Relaxed point defects in Li2Si2GaInTe2Se6 (P1)

Each is one defect in a periodic cell, named by the atoms that it adds and removes. Nearby atoms may have rearranged, and its site needn't be the most stable one. Unless it was free, the lattice is the bulk crystal's, which may come from another functional.

One In vacancy (Ga4In3Li8Se24Si8Te8, charge -2, atomic moments summing to 0.6 μB), loosely relaxed in r2SCAN+rVV10:
55
Lattice="11.8831 0.0019 0.0007 5.6276 -0.0232 10.6562 5.9256 -11.5451 0.0006" pbc="T T T"
Si 8.986 -2.716 0.025
Si 9.026 -8.544 0.095
Si 15.052 -8.501 0.078
Li 5.929 -5.781 0.065
Li 11.866 -5.769 0.094
Si 3.1 -2.708 0.062
Se 10.28 -1.39 1.424
Se 4.384 -1.328 1.368
Te 7.608 -10.069 1.494
Te 13.639 -10.029 1.548
Se 10.24 -7.172 1.47
Te 13.646 -4.242 1.542
Se 16.195 -7.106 1.555
Te 7.682 -4.253 1.588
Ga 11.844 -8.552 2.699
Ga 5.893 -8.521 2.72
Ga 5.857 -2.753 2.7
Ga 11.801 -2.763 2.685
Se 10.434 -10.09 3.909
Se 10.473 -4.412 3.93
Se 13.222 -1.264 3.925
Se 16.523 -10.178 3.997
Se 7.272 -6.956 4.011
Se 13.183 -6.932 3.959
Se 4.517 -4.352 3.995
Se 7.144 -1.167 4.022
Li 14.732 -8.683 5.092
Li 8.768 -2.863 5.125
Si 11.701 -11.38 5.318
Si 17.947 -11.42 5.319
Li 8.74 -8.707 5.286
Si 5.909 -5.624 5.295
Si 11.841 -5.632 5.299
Li 14.742 -2.807 5.307
Se 13.046 -9.963 6.539
Se 7.096 -4.175 6.597
Se 13.047 -4.218 6.629
Se 19.422 -10.429 6.68
Te 16.526 -7.251 6.734
Te 10.578 -1.436 6.707
Te 10.581 -7.216 6.798
Te 4.174 -0.951 6.88
In 14.621 -11.425 7.997
In 8.655 -5.667 8.084
In 14.657 -5.669 8.087
Se 10.015 -9.685 9.348
Se 13.454 -1.57 9.261
Se 16.073 -9.777 9.426
Se 13.215 -7.38 9.439
Se 10.141 -3.981 9.428
Se 7.269 -1.577 9.387
Se 19.137 -7.302 9.524
Se 16.11 -4.057 9.5
Li 23.248 -11.48 10.483
Li 11.793 -0.121 10.479

One interstitial Se atom (Ga4In4Li8Se25Si8Te8, charge -2), relaxed in r2SCAN+rVV10:
57
Lattice="11.8831 0.0019 0.0007 5.6276 -0.0232 10.6562 5.9256 -11.5451 0.0006" pbc="T T T"
Si 9.083 -8.565 0
Li 11.895 -5.768 0.013
Li 17.738 -11.473 0.098
Si 14.997 -8.494 0.054
Si 2.884 -2.69 0.174
Se 4.391 -7.07 1.314
Te 7.738 -4.293 1.268
Te 13.64 -10.117 1.398
Se 10.303 -7.23 1.38
Se 4.357 -1.377 1.389
Te 7.687 -10.048 1.518
Se 10.313 -1.433 1.479
Te 13.559 -4.275 1.666
Ga 6.077 -2.73 2.536
Ga 11.793 -8.695 2.644
Ga 5.922 -8.454 2.602
Ga 11.804 -2.795 2.899
Se 10.43 -10.359 3.8
Se 16.428 -10.072 3.843
Se 7.378 -6.941 3.813
Se 4.803 -4.326 3.754
Se 13.022 -7.15 3.892
Se 7.394 -1.142 3.852
Se 10.494 -4.394 4.14
Se 13.183 -1.193 4.162
Li 8.793 -8.735 4.943
Li 14.718 -8.567 5.084
Si 6.042 -5.621 5.137
Si 11.872 -11.47 5.161
Se 14.118 -4.576 5.168
Li 8.804 -2.844 5.186
Si 17.757 -11.281 5.254
Si 12.026 -5.481 5.538
Se 13.003 -9.981 6.482
Se 19.037 -9.887 6.55
Se 7.161 -4.212 6.54
Te 10.474 -7.302 6.562
Te 16.656 -7.201 6.646
Li 13.474 -2.573 6.555
Te 4.643 -1.5 6.594
Te 10.517 -1.306 6.741
In 14.659 -5.506 7.711
Se 12.227 -4.509 7.785
In 20.78 -11.291 7.912
In 8.717 -5.726 7.985
In 14.486 -11.396 8.069
Se 13.408 -7.453 9.244
Se 16.21 -4.006 9.292
Se 13.451 -1.498 9.283
Se 16.117 -9.859 9.382
Se 10.242 -9.684 9.42
Se 19.152 -7.379 9.408
Se 9.88 -3.899 9.476
Se 7.113 -1.49 9.479
Li 11.666 -5.739 10.154
Li 11.592 -0.142 10.504
Si 14.831 -2.781 10.617

One interstitial Se atom (Ga4In4Li8Se25Si8Te8, charge -1, atomic moments summing to 0.7 μB), relaxed in r2SCAN+rVV10:
57
Lattice="11.8831 0.0019 0.0007 5.6276 -0.0232 10.6562 5.9256 -11.5451 0.0006" pbc="T T T"
Li 17.783 -11.513 0.045
Si 9.081 -8.56 0.033
Si 15.012 -8.492 0.041
Si 9.15 -2.737 0.004
Si 2.964 -2.72 0.119
Se 4.388 -7.075 1.319
Te 13.654 -10.077 1.438
Se 10.303 -7.194 1.391
Te 7.719 -4.279 1.359
Se 4.334 -1.383 1.395
Te 7.684 -10.047 1.521
Se 10.307 -1.395 1.464
Te 13.566 -4.278 1.589
Ga 11.814 -8.637 2.649
Ga 5.915 -8.458 2.607
Ga 5.977 -2.752 2.591
Ga 11.838 -2.761 2.819
Se 10.459 -10.309 3.794
Se 16.412 -10.067 3.828
Se 7.352 -6.945 3.845
Se 4.695 -4.437 3.763
Se 13.12 -7.103 3.9
Se 7.333 -1.184 3.873
Se 10.559 -4.405 4.047
Se 13.201 -1.162 4.096
Li 8.784 -8.749 4.958
Li 14.738 -8.618 5.136
Li 8.804 -2.905 5.13
Si 11.856 -11.458 5.178
Si 17.756 -11.281 5.211
Si 5.994 -5.67 5.181
Se 14.181 -4.474 5.334
Si 12.045 -5.555 5.405
Se 13.004 -9.986 6.501
Se 19.021 -9.91 6.543
Te 10.503 -7.316 6.54
Se 7.132 -4.225 6.529
Li 13.432 -2.37 6.517
Te 4.625 -1.492 6.607
Te 16.628 -7.247 6.707
Te 10.508 -1.312 6.674
Se 12.275 -4.431 7.582
In 20.746 -11.297 7.946
In 8.729 -5.741 7.936
In 14.674 -5.585 7.874
In 14.52 -11.399 8.061
Se 13.352 -7.45 9.299
Se 16.172 -3.981 9.334
Se 13.391 -1.489 9.323
Se 16.114 -9.833 9.392
Se 10.248 -9.696 9.414
Se 19.174 -7.388 9.378
Se 9.974 -3.941 9.411
Se 7.171 -1.557 9.425
Li 11.646 -5.758 10.299
Li 17.529 -5.804 10.624
Li 11.596 -0.087 10.571

One interstitial Te atom (Ga4In4Li8Se24Si8Te9, charge -2), loosely relaxed in r2SCAN+rVV10:
57
Lattice="11.8831 0.0019 0.0007 5.6276 -0.0232 10.6562 5.9256 -11.5451 0.0006" pbc="T T T"
Li 11.81 -11.449 0.012
Si 15.029 -8.597 0.071
Si 3.144 -2.75 0.066
Li 11.759 -0.295 0.071
Si 8.972 -2.339 0.423
Se 10.214 -7.231 1.309
Se 4.356 -1.365 1.432
Te 7.701 -10.214 1.484
Te 13.588 -10.06 1.545
Se 16.257 -7.243 1.453
Te 7.673 -4.154 1.591
Te 13.674 -4.211 1.591
Se 10.095 -1.022 1.985
Ga 5.992 -8.634 2.642
Ga 11.72 -8.581 2.636
Ga 5.852 -2.759 2.743
Ga 11.791 -2.665 2.667
Se 7.439 -6.991 3.701
Se 10.45 -4.453 3.663
Se 13.121 -7.013 3.811
Se 4.612 -4.511 3.847
Se 10.405 -10.203 3.925
Se 13.257 -1.143 3.947
Se 7.201 -1.14 3.969
Se 16.487 -10.054 4.078
Li 8.942 -2.835 4.866
Li 14.826 -2.959 4.992
Si 6.099 -5.747 5.085
Si 11.825 -5.599 5.087
Li 8.775 -8.644 5.155
Li 14.579 -8.566 5.181
Si 11.784 -11.41 5.295
Si 17.868 -11.41 5.297
Se 13.129 -4.241 6.2
Se 7.376 -4.261 6.273
Te 16.676 -7.319 6.489
Se 12.988 -10.005 6.627
Se 19.074 -10.021 6.64
Te 10.604 -7.185 6.645
Te 4.647 -1.56 6.7
Te 10.648 -1.515 6.676
In 14.73 -11.437 7.944
In 8.718 -5.672 8.005
In 20.633 -11.528 8.056
Te 16.37 -5.13 8.269
In 13.567 -4.845 8.868
Se 16.145 -9.772 9.337
Se 13.143 -7.648 9.274
Se 7.409 -1.582 9.347
Se 19.233 -7.387 9.449
Se 10.2 -9.884 9.463
Se 10.194 -4.066 9.47
Se 13.161 -1.448 9.538
Se 16.453 -3.056 10.129
Si 14.585 -8.649 10.61
Li 11.66 -5.969 10.653
Li 17.498 -5.779 10.651

One interstitial Te atom (Ga4In4Li8Se24Si8Te9, charge -1, atomic moments summing to 0.6 μB), loosely relaxed in r2SCAN+rVV10:
57
Lattice="11.8831 0.0019 0.0007 5.6276 -0.0232 10.6562 5.9256 -11.5451 0.0006" pbc="T T T"
Si 8.951 -8.57 0.001
Li 11.907 -5.767 0.01
Li 11.763 -0.306 0.041
Si 15.01 -8.613 0.078
Li 5.904 -5.931 0.073
Si 3.175 -2.745 0.052
Si 9.011 -2.328 0.4
Se 10.209 -7.181 1.338
Se 4.398 -1.36 1.397
Te 7.68 -10.199 1.455
Te 13.556 -10.07 1.531
Se 16.2 -7.263 1.496
Te 7.713 -4.184 1.503
Te 13.698 -4.2 1.586
Se 10.11 -1.026 1.985
Ga 5.973 -8.638 2.649
Ga 11.731 -8.557 2.645
Ga 5.878 -2.775 2.701
Ga 11.818 -2.659 2.681
Se 7.43 -6.999 3.695
Se 10.463 -4.423 3.721
Se 13.127 -6.966 3.826
Se 4.624 -4.498 3.835
Se 10.412 -10.203 3.894
Se 7.226 -1.167 3.944
Se 13.286 -1.154 3.97
Se 16.487 -10.073 4.072
Li 8.948 -2.814 4.947
Li 8.766 -8.672 5.133
Li 14.583 -8.584 5.127
Si 6.088 -5.759 5.073
Si 11.792 -5.627 5.141
Li 14.801 -3.002 5.063
Si 11.793 -11.422 5.251
Si 17.875 -11.41 5.301
Se 7.36 -4.292 6.296
Se 13.019 -4.219 6.352
Te 16.628 -7.295 6.482
Se 13 -10.002 6.566
Se 19.062 -10.004 6.642
Te 10.591 -7.245 6.657
Te 4.655 -1.536 6.683
Te 10.661 -1.483 6.715
In 14.721 -11.402 7.932
In 20.627 -11.518 8.036
In 8.722 -5.715 8.001
Te 16.419 -5.06 8.254
In 13.73 -5.036 8.824
Se 16.09 -9.682 9.318
Se 7.444 -1.583 9.326
Se 13.038 -7.578 9.361
Se 19.222 -7.403 9.447
Se 10.19 -4.088 9.442
Se 10.187 -9.889 9.468
Se 13.188 -1.51 9.494
Se 16.512 -3.016 10.125
Li 17.434 -11.461 10.58

One interstitial Li atom (Ga4In4Li9Se24Si8Te8, charge +1), relaxed in r2SCAN+rVV10:
57
Lattice="11.8831 0.0019 0.0007 5.6276 -0.0232 10.6562 5.9256 -11.5451 0.0006" pbc="T T T"
Li 11.848 -11.524 0.03
Li 5.907 -5.733 0.008
Li 17.746 -11.423 0.109
Si 9.007 -8.478 0.139
Si 14.966 -8.482 0.124
Li 11.869 -5.831 0.068
Si 3.095 -2.72 0.155
Si 8.983 -2.692 0.152
Se 10.232 -7.106 1.504
Se 16.184 -7.094 1.471
Se 4.313 -1.344 1.508
Se 10.237 -1.332 1.479
Te 7.653 -10.001 1.61
Te 13.593 -10.013 1.557
Te 7.637 -4.248 1.582
Te 13.583 -4.246 1.564
Ga 5.839 -8.493 2.739
Ga 11.818 -8.491 2.722
Ga 11.785 -2.734 2.73
Ga 5.86 -2.745 2.754
Se 10.469 -10.13 3.916
Se 16.359 -10.124 3.943
Se 10.448 -4.387 3.924
Se 13.15 -1.126 3.941
Se 7.22 -6.908 3.975
Se 13.197 -6.907 3.97
Se 4.5 -4.375 3.961
Se 7.25 -1.15 3.973
Li 8.767 -8.63 5.145
Li 14.603 -2.904 5.07
Li 8.85 -2.803 5.128
Li 14.7 -8.614 5.212
Si 11.84 -11.357 5.253
Si 17.75 -11.35 5.275
Si 5.868 -5.615 5.284
Si 11.829 -5.607 5.275
Se 7.229 -4.221 6.52
Se 12.99 -9.953 6.625
Se 18.939 -9.905 6.581
Se 12.997 -4.157 6.601
Te 4.431 -1.34 6.597
Te 10.592 -7.217 6.751
Te 16.52 -7.169 6.814
Te 10.587 -1.401 6.772
In 14.657 -11.345 8.04
In 14.522 -5.686 8.029
In 20.479 -11.338 8.103
In 8.729 -5.695 8.095
Li 5.873 -2.957 8.215
Se 10.122 -9.719 9.442
Se 19.143 -7.362 9.439
Se 10.109 -3.921 9.433
Se 13.197 -1.592 9.424
Se 16.073 -9.7 9.476
Se 13.16 -7.383 9.459
Se 15.972 -4.103 9.566
Se 7.313 -1.417 9.565

One interstitial Ga atom (Ga5In4Li8Se24Si8Te8, charge +3), relaxed in r2SCAN+rVV10:
57
Lattice="11.8831 0.0019 0.0007 5.6276 -0.0232 10.6562 5.9256 -11.5451 0.0006" pbc="T T T"
Li 5.946 -11.386 0.034
Si 9.025 -8.448 0.145
Li 5.928 -5.738 0.089
Si 3.086 -2.676 0.144
Li 5.959 -0.165 0.122
Si 14.924 -8.421 0.288
Ga 11.889 -5.603 0.267
Si 9.1 -2.729 0.26
Se 10.34 -7.056 1.534
Se 10.321 -1.297 1.52
Te 13.568 -10.012 1.624
Se 16.171 -7.049 1.598
Se 4.235 -1.352 1.605
Te 7.716 -9.936 1.669
Te 7.7 -4.248 1.66
Te 13.594 -4.222 1.725
Ga 5.859 -8.478 2.809
Ga 5.909 -2.687 2.795
Ga 11.864 -8.518 2.901
Ga 11.767 -2.656 2.91
Se 16.41 -10.155 3.974
Se 10.442 -10.122 4.02
Se 7.257 -6.886 4.02
Se 4.54 -4.3 3.976
Se 10.438 -4.34 4.043
Se 7.277 -1.075 4.011
Se 13.231 -1.108 4.036
Se 13.188 -6.861 4.052
Li 14.63 -8.716 5.106
Li 8.844 -8.523 5.214
Si 17.771 -11.364 5.335
Si 5.915 -5.549 5.287
Li 8.775 -2.78 5.268
Li 14.754 -2.803 5.28
Si 11.848 -11.343 5.358
Si 11.839 -5.552 5.386
Se 19.124 -9.969 6.568
Te 16.345 -7.126 6.597
Se 13.007 -9.89 6.682
Se 7.018 -4.103 6.659
Se 13.028 -4.096 6.687
Te 4.675 -1.391 6.844
Te 10.586 -7.149 6.877
Te 10.641 -1.377 6.885
In 8.739 -5.446 8.015
In 14.553 -11.436 8.065
In 14.574 -5.633 8.074
In 20.605 -11.42 8.171
Li 17.756 -8.716 8.229
Se 10.014 -9.548 9.48
Se 13.219 -7.344 9.473
Se 16.185 -4.059 9.529
Se 10.163 -3.902 9.534
Se 13.328 -1.694 9.471
Se 7.231 -1.584 9.499
Se 16.021 -9.878 9.631
Se 19.108 -7.067 9.609

One interstitial Ga atom (Ga5In4Li8Se24Si8Te8, charge +1), relaxed in r2SCAN+rVV10:
57
Lattice="11.8831 0.0019 0.0007 5.6276 -0.0232 10.6562 5.9256 -11.5451 0.0006" pbc="T T T"
Li 5.935 -11.498 0.004
Li 11.789 -11.466 0.058
Si 9.05 -8.54 0.112
Si 14.968 -8.538 0.127
Li 5.923 -5.925 0.099
Si 2.984 -2.674 0.181
Si 9.142 -2.697 0.18
Se 16.169 -7.179 1.529
Se 10.27 -7.149 1.454
Se 4.321 -1.357 1.479
Se 10.323 -1.312 1.522
Te 7.682 -10.066 1.567
Te 13.613 -10.084 1.573
Te 7.704 -4.254 1.552
Te 13.567 -4.266 1.596
Ga 5.886 -8.568 2.74
Ga 11.807 -8.567 2.695
Ga 5.89 -2.757 2.722
Ga 11.832 -2.741 2.781
Se 10.465 -10.185 3.937
Se 13.173 -6.962 3.901
Se 7.274 -6.944 3.932
Se 4.553 -4.432 3.867
Se 10.429 -4.374 3.917
Se 16.415 -10.187 3.969
Se 7.274 -1.182 3.956
Se 13.22 -1.139 3.977
Li 14.875 -2.777 5.012
Li 14.722 -8.639 5.14
Li 8.816 -8.631 5.163
Si 5.927 -5.631 5.245
Si 11.835 -5.631 5.189
Li 8.805 -2.853 5.202
Si 11.863 -11.396 5.269
Si 17.801 -11.401 5.313
Se 13.25 -4.236 6.307
Se 13.057 -9.964 6.577
Se 18.991 -9.941 6.601
Se 7.098 -4.189 6.572
Te 16.567 -7.229 6.733
Te 10.649 -7.181 6.779
Te 4.683 -1.45 6.752
Te 10.624 -1.459 6.803
In 20.651 -11.357 7.98
In 8.591 -5.762 7.983
In 14.673 -5.698 8.046
In 14.623 -11.424 8.053
Ga 12.52 -3.911 9.051
Se 16.088 -9.752 9.417
Se 10.165 -9.713 9.438
Se 13.248 -7.412 9.425
Se 16.1 -3.926 9.418
Se 7.244 -1.57 9.423
Se 19.127 -7.424 9.458
Se 9.93 -4.109 9.571
Se 13.316 -1.423 9.57
Li 17.495 -5.787 10.656

One interstitial Ga atom (Ga5In4Li8Se24Si8Te8, charge +2, atomic moments summing to 0.6 μB), relaxed in r2SCAN+rVV10:
57
Lattice="11.8831 0.0019 0.0007 5.6276 -0.0232 10.6562 5.9256 -11.5451 0.0006" pbc="T T T"
Li 5.972 -11.508 0.127
Li 5.934 -5.732 0.103
Si 15.101 -8.534 0.239
Si 9.019 -8.421 0.186
Si 3.081 -2.707 0.159
Si 8.954 -2.594 0.226
Li 5.904 -0.019 0.227
Se 10.311 -7.041 1.543
Te 13.634 -10 1.639
Se 16.233 -7.095 1.588
Te 7.666 -4.205 1.636
Se 4.232 -1.369 1.612
Se 10.255 -1.275 1.559
Te 7.708 -9.942 1.678
Te 13.55 -4.252 1.659
Ga 11.885 -8.474 2.824
Ga 5.879 -2.707 2.817
Ga 5.898 -8.47 2.85
Ga 11.736 -2.695 2.851
Se 10.485 -10.112 3.962
Se 16.414 -10.107 4.026
Se 13.211 -6.849 4.033
Se 10.415 -4.364 4.026
Se 4.529 -4.341 4.001
Se 7.274 -1.115 4.027
Se 13.187 -1.125 4.012
Se 7.279 -6.866 4.059
Li 14.642 -8.656 5.161
Li 8.872 -8.547 5.179
Li 14.728 -2.817 5.236
Si 17.77 -11.366 5.339
Si 11.848 -11.341 5.331
Si 5.918 -5.555 5.336
Li 8.764 -2.815 5.28
Si 11.841 -5.561 5.355
Se 19.141 -9.973 6.562
Se 13.014 -9.905 6.669
Te 16.343 -7.092 6.695
Se 7.049 -4.137 6.712
Se 13.006 -4.093 6.657
Te 10.616 -7.17 6.847
Te 4.66 -1.397 6.795
Te 10.61 -1.373 6.867
In 14.539 -11.44 8.086
In 8.762 -5.535 8.053
In 14.55 -5.545 8.136
In 20.628 -11.422 8.172
Li 17.785 -8.747 8.269
Se 10.221 -9.727 9.509
Se 13.216 -7.323 9.49
Se 10.166 -3.918 9.534
Se 15.997 -3.794 9.476
Se 7.233 -1.606 9.503
Se 13.157 -1.492 9.511
Se 15.995 -9.859 9.639
Se 19.309 -7.256 9.597
Ga 17.479 -5.631 10.635

One interstitial Si atom (Ga4In4Li8Se24Si9Te8, charge +4), loosely relaxed in r2SCAN+rVV10:
57
Lattice="11.8831 0.0019 0.0007 5.6276 -0.0232 10.6562 5.9256 -11.5451 0.0006" pbc="T T T"
Si 9.008 -8.511 0.115
Si 9.062 -2.715 0.107
Te 13.456 -4.224 1.319
Se 10.316 -1.328 1.44
Te 7.624 -10.057 1.529
Se 10.245 -7.133 1.5
Se 16.233 -7.122 1.452
Se 4.249 -1.365 1.458
Te 13.684 -10.077 1.564
Te 7.73 -4.271 1.598
Ga 11.752 -8.688 2.533
Ga 5.967 -2.634 2.535
Si 14.876 -5.725 2.757
Ga 17.854 -8.651 2.918
Ga 11.737 -2.624 2.884
Se 10.456 -10.157 3.931
Se 10.536 -4.447 3.898
Se 16.393 -10.219 3.974
Se 13.35 -6.963 4.036
Se 7.246 -6.911 3.963
Se 4.436 -4.386 4.015
Se 7.247 -1.171 3.955
Se 13.257 -1.13 3.963
Li 8.814 -8.635 5.19
Li 8.762 -2.919 5.15
Si 11.831 -11.389 5.285
Si 17.809 -11.411 5.335
Li 14.8 -8.806 5.308
Li 14.687 -2.711 5.319
Si 5.867 -5.806 5.392
Si 11.923 -5.474 5.372
Se 12.998 -9.958 6.624
Se 18.995 -9.951 6.606
Se 6.995 -4.224 6.561
Te 10.703 -7.2 6.723
Se 13.094 -4.091 6.69
Te 10.59 -1.457 6.761
Te 4.685 -1.41 6.812
Te 16.475 -7.311 6.883
In 8.716 -5.655 7.939
In 14.631 -11.417 8.032
In 20.574 -11.396 8.082
In 14.618 -5.645 8.135
Se 19.122 -7.331 9.338
Se 10.155 -9.63 9.42
Se 10.214 -4.015 9.354
Se 16.109 -3.944 9.439
Se 7.294 -1.674 9.36
Se 13.238 -1.583 9.45
Se 16.058 -9.752 9.465
Se 13.183 -7.373 9.463
Li 17.335 -5.94 10.492
Li 11.565 -11.561 10.565
Li 17.49 -11.566 10.643
Si 20.479 -8.543 10.648
Li 11.667 -5.691 10.623
Si 8.843 -2.742 10.606

One interstitial Si atom (Ga4In4Li8Se24Si9Te8, charge +3, atomic moments summing to 0.6 μB), loosely relaxed in r2SCAN+rVV10:
57
Lattice="11.8831 0.0019 0.0007 5.6276 -0.0232 10.6562 5.9256 -11.5451 0.0006" pbc="T T T"
Si 14.834 -8.521 0.009
Si 3.249 -2.728 0.022
Si 8.984 -8.516 0.094
Si 9.086 -2.722 0.087
Se 16.243 -7.145 1.396
Te 13.531 -4.266 1.393
Se 10.343 -1.35 1.43
Te 7.619 -10.065 1.528
Se 10.203 -7.152 1.484
Se 4.316 -1.334 1.465
Te 13.628 -10.064 1.56
Te 7.743 -4.242 1.581
Ga 11.676 -8.695 2.597
Ga 6.048 -2.578 2.602
Ga 11.776 -2.682 2.848
Ga 5.925 -8.613 2.85
Si 14.94 -5.786 2.945
Se 7.227 -6.89 3.929
Se 10.498 -4.444 3.889
Se 10.407 -10.239 3.957
Se 16.387 -10.203 3.958
Se 13.109 -7.121 4.029
Se 4.613 -4.171 4.01
Se 7.337 -1.08 3.985
Se 13.241 -1.144 3.963
Li 8.8 -2.886 5.149
Li 8.776 -8.638 5.154
Si 11.842 -11.393 5.317
Si 17.794 -11.406 5.317
Li 14.733 -8.794 5.277
Si 5.909 -5.668 5.337
Si 11.846 -5.57 5.335
Li 14.716 -2.716 5.307
Se 18.979 -9.949 6.594
Se 7.08 -4.178 6.581
Se 13.085 -4.167 6.59
Se 12.984 -9.96 6.676
Te 10.614 -7.225 6.743
Te 16.478 -7.229 6.748
Te 10.606 -1.46 6.769
Te 4.702 -1.432 6.841
In 14.63 -11.441 8.044
In 8.706 -5.645 7.997
In 20.571 -11.403 8.052
In 14.612 -5.655 8.094
Se 10.117 -9.663 9.432
Se 16.045 -9.733 9.433
Se 13.171 -7.368 9.431
Se 19.099 -7.331 9.35
Se 10.232 -4.014 9.389
Se 16.112 -3.981 9.424
Se 7.33 -1.682 9.419
Se 13.257 -1.599 9.424
Li 11.567 -11.565 10.563
Li 17.503 -11.553 10.597
Li 17.357 -5.927 10.557
Li 11.68 -5.696 10.642

One interstitial In atom (Ga4In5Li8Se24Si8Te8, charge +3), loosely relaxed in r2SCAN+rVV10:
57
Lattice="11.8831 0.0019 0.0007 5.6276 -0.0232 10.6562 5.9256 -11.5451 0.0006" pbc="T T T"
Li 5.942 -11.429 0.02
Li 5.926 -5.737 0.114
Li 5.959 -0.105 0.11
Si 8.969 -8.493 0.163
Si 9.043 -2.677 0.235
Si 3.134 -2.648 0.15
Si 14.977 -8.457 0.28
In 11.866 -5.6 0.273
Se 10.31 -1.283 1.505
Te 13.588 -10.029 1.617
Se 10.224 -7.142 1.615
Se 16.178 -7.058 1.605
Te 7.694 -4.231 1.645
Se 4.291 -1.319 1.599
Te 7.657 -9.986 1.671
Te 13.692 -4.149 1.787
Ga 5.855 -8.481 2.828
Ga 5.925 -2.676 2.81
Ga 11.855 -8.56 2.888
Ga 11.773 -2.625 2.897
Se 10.444 -10.149 4.03
Se 16.396 -10.14 4.002
Se 7.258 -6.884 4.031
Se 13.177 -6.87 4.004
Se 4.561 -4.295 3.997
Se 10.447 -4.339 3.99
Se 7.295 -1.077 4.034
Se 13.225 -1.089 4.052
Li 14.617 -8.697 5.122
Li 8.846 -8.531 5.207
Si 17.764 -11.351 5.349
Si 11.84 -5.554 5.342
Si 5.929 -5.547 5.313
Li 8.784 -2.798 5.271
Li 14.759 -2.801 5.273
Si 11.849 -11.357 5.371
Se 19.127 -9.959 6.573
Te 16.342 -7.111 6.625
Se 13.016 -4.095 6.647
Se 13.001 -9.89 6.685
Se 7.039 -4.11 6.69
Te 10.604 -7.151 6.839
Te 4.677 -1.406 6.855
Te 10.639 -1.383 6.881
In 8.784 -5.454 8.017
In 14.547 -11.445 8.052
In 14.523 -5.631 8.069
In 20.618 -11.411 8.165
Li 17.746 -8.741 8.233
Se 16.08 -3.948 9.449
Se 10.074 -9.59 9.486
Se 13.193 -7.351 9.487
Se 10.195 -3.9 9.542
Se 7.253 -1.602 9.498
Se 13.269 -1.622 9.466
Se 15.992 -9.876 9.629
Se 19.208 -7.15 9.554

One interstitial In atom (Ga4In5Li8Se24Si8Te8, charge +1), loosely relaxed in r2SCAN+rVV10:
57
Lattice="11.8831 0.0019 0.0007 5.6276 -0.0232 10.6562 5.9256 -11.5451 0.0006" pbc="T T T"
Li 11.855 -5.762 0.031
Li 5.914 -11.47 0.053
Li 11.792 -11.46 0.093
Si 9.04 -8.55 0.131
Li 5.983 -5.948 0.139
Si 14.966 -8.529 0.151
Si 2.906 -2.667 0.238
Si 9.158 -2.675 0.189
Se 10.258 -7.162 1.471
Te 7.72 -4.239 1.542
Se 4.31 -1.367 1.491
Te 7.678 -10.066 1.604
Te 13.615 -10.077 1.603
Se 16.171 -7.176 1.557
Se 10.316 -1.301 1.561
Te 13.511 -4.253 1.666
Ga 11.787 -8.585 2.707
Ga 5.904 -2.767 2.711
Ga 5.875 -8.571 2.775
Ga 11.784 -2.733 2.838
Se 4.561 -4.435 3.849
Se 13.149 -6.991 3.902
Se 10.45 -10.191 3.966
Se 16.404 -10.185 4.019
Se 7.278 -6.947 3.954
Se 10.387 -4.376 3.957
Se 7.269 -1.179 3.957
Se 13.187 -1.12 4.003
Li 14.943 -2.696 4.902
Li 8.831 -8.61 5.209
Li 14.718 -8.62 5.17
Si 5.912 -5.634 5.248
Si 11.842 -5.625 5.177
Li 8.775 -2.852 5.231
Si 11.867 -11.397 5.282
Si 17.798 -11.392 5.364
Se 13.389 -4.269 6.135
Se 13.061 -9.969 6.595
Se 18.986 -9.927 6.642
Se 7.068 -4.188 6.583
Te 16.556 -7.208 6.762
Te 10.664 -7.122 6.831
Te 4.684 -1.457 6.755
Te 10.607 -1.479 6.84
In 20.702 -11.307 7.989
In 8.521 -5.778 8.003
In 14.606 -11.427 8.102
In 14.665 -5.668 8.087
In 12.366 -3.79 8.828
Se 16.088 -9.766 9.446
Se 13.25 -7.43 9.436
Se 16.126 -3.903 9.435
Se 10.197 -9.666 9.463
Se 19.089 -7.457 9.485
Se 7.197 -1.551 9.459
Se 13.379 -1.32 9.615
Se 9.781 -4.183 9.685

One interstitial In atom (Ga4In5Li8Se24Si8Te8, charge +2, atomic moments summing to 0.6 μB), relaxed in r2SCAN+rVV10:
57
Lattice="11.8831 0.0019 0.0007 5.6276 -0.0232 10.6562 5.9256 -11.5451 0.0006" pbc="T T T"
Li 5.932 -5.735 0.124
Li 11.936 -0.005 0.117
Li 11.818 -11.516 0.239
Si 15.146 -8.567 0.241
Si 8.974 -8.452 0.221
Si 3.109 -2.693 0.173
Si 8.915 -2.548 0.213
Te 13.646 -10.008 1.637
Se 10.211 -7.105 1.643
Se 16.235 -7.102 1.595
Te 7.667 -4.19 1.619
Se 4.262 -1.345 1.613
Se 10.248 -1.263 1.554
Te 7.663 -9.992 1.689
Te 13.615 -4.215 1.703
Ga 11.887 -8.494 2.827
Ga 5.891 -2.699 2.823
Ga 11.739 -2.689 2.832
Ga 5.891 -8.479 2.863
Se 10.502 -10.128 3.971
Se 13.216 -6.851 4.007
Se 10.416 -4.364 3.996
Se 4.544 -4.339 4.009
Se 7.288 -1.118 4.04
Se 13.168 -1.121 4.019
Se 16.404 -10.099 4.053
Se 7.275 -6.869 4.066
Li 8.879 -8.551 5.164
Li 14.64 -8.634 5.181
Li 14.731 -2.812 5.219
Si 11.859 -11.348 5.344
Si 5.925 -5.554 5.35
Si 11.844 -5.559 5.324
Li 8.774 -2.825 5.279
Si 17.763 -11.363 5.355
Se 19.142 -9.963 6.559
Se 12.995 -4.084 6.625
Se 13.015 -9.899 6.677
Te 16.34 -7.078 6.717
Se 7.064 -4.139 6.727
Te 10.637 -7.172 6.817
Te 4.662 -1.404 6.791
Te 10.608 -1.38 6.874
In 8.809 -5.526 8.04
In 14.54 -11.44 8.084
In 14.509 -5.537 8.13
In 20.634 -11.415 8.161
Li 17.769 -8.768 8.268
Se 15.908 -3.68 9.38
Se 10.262 -9.767 9.516
Se 13.204 -7.321 9.512
Se 19.408 -7.337 9.521
Se 10.19 -3.918 9.549
Se 7.253 -1.62 9.501
Se 13.12 -1.427 9.517
Se 15.971 -9.848 9.651
In 17.439 -5.658 10.582
